Relaxed structures: RuPt2Al4

In RuPt2Al4, a fraction x of the Ru atoms was replaced by W. Every composition used one cell of 14 atoms with 2 of these sites, and the atoms and the lattice relaxed.

RuPt2Al4 (C2/m), relaxed in r2SCAN (VASP):
{"group": "C2/m", "cell": {"a": 7.295, "b": 4.213, "c": 7.28, "beta": 109.48}, "sites": [["Al", "4i", 0.1221, 0.5, 0.8662], ["Al", "4i", 0.128, 0, 0.384], ["Pt", "4i", 0.2499, 0.5, 0.2497], ["Ru", "2a", 0, 0, 0]]}

RuPt2Al4 (C2/m), relaxed in PBEsol (VASP):
{"group": "C2/m", "cell": {"a": 7.287, "b": 4.207, "c": 7.265, "beta": 109.5}, "sites": [["Al", "4i", 0.1217, 0.5, 0.8651], ["Al", "4i", 0.1281, 0, 0.3843], ["Pt", "4i", 0.2495, 0.5, 0.2484], ["Ru", "2a", 0, 0, 0]]}

RuPt2Al4 (C2/m), relaxed in OFR2 (VASP):
{"group": "C2/m", "cell": {"a": 7.28, "b": 4.204, "c": 7.264, "beta": 109.5}, "sites": [["Al", "4i", 0.1215, 0.5, 0.8656], ["Al", "4i", 0.1285, 0, 0.3843], ["Pt", "4i", 0.2499, 0, 0.7507], ["Ru", "2a", 0, 0, 0]]}

RuWPt4Al8 (C2/m), relaxed in PBEsol (VASP):
{"group": "C2/m", "cell": {"a": 13.907, "b": 4.232, "c": 7.383, "beta": 99.9}, "sites": [["Al", "4i", 0.0691, 0, 0.6854], ["Al", "4i", 0.0733, 0.5, 0.1998], ["Al", "4i", 0.1918, 0.5, 0.5685], ["Al", "4i", 0.1944, 0, 0.065], ["Pt", "4i", 0.1225, 0.5, 0.8768], ["Pt", "4i", 0.125, 0, 0.3778], ["Ru", "2d", 0, 0.5, 0.5], ["W", "2a", 0, 0, 0]]}

RuWPt4Al8 (C2/m), relaxed in OFR2 (VASP):
{"group": "C2/m", "cell": {"a": 13.904, "b": 4.225, "c": 7.38, "beta": 99.84}, "sites": [["Al", "4i", 0.0686, 0, 0.6857], ["Al", "4i", 0.0732, 0.5, 0.1999], ["Al", "4i", 0.1917, 0.5, 0.5686], ["Al", "4i", 0.1942, 0, 0.0655], ["Pt", "4i", 0.1232, 0.5, 0.8771], ["Pt", "4i", 0.1257, 0, 0.3787], ["Ru", "2d", 0, 0.5, 0.5], ["W", "2a", 0, 0, 0]]}

WPt2Al4 (C2/m), relaxed in r2SCAN (VASP):
{"group": "C2/m", "cell": {"a": 7.411, "b": 4.278, "c": 7.325, "beta": 109.69}, "sites": [["Al", "4i", 0.1163, 0.5, 0.8493], ["Al", "4i", 0.1293, 0, 0.3876], ["Pt", "4i", 0.2495, 0, 0.7491], ["W", "2a", 0, 0, 0]]}

WPt2Al4 (C2/m), relaxed in PBEsol (VASP):
{"group": "C2/m", "cell": {"a": 7.404, "b": 4.275, "c": 7.299, "beta": 109.75}, "sites": [["Al", "4i", 0.1158, 0.5, 0.8475], ["Al", "4i", 0.1295, 0, 0.3882], ["Pt", "4i", 0.2496, 0.5, 0.2483], ["W", "2a", 0, 0, 0]]}

WPt2Al4 (C2/m), relaxed in OFR2 (VASP):
{"group": "C2/m", "cell": {"a": 7.395, "b": 4.268, "c": 7.303, "beta": 109.72}, "sites": [["Al", "4i", 0.1158, 0.5, 0.8485], ["Al", "4i", 0.1295, 0, 0.3878], ["Pt", "4i", 0.2496, 0, 0.7499], ["W", "2a", 0, 0, 0]]}
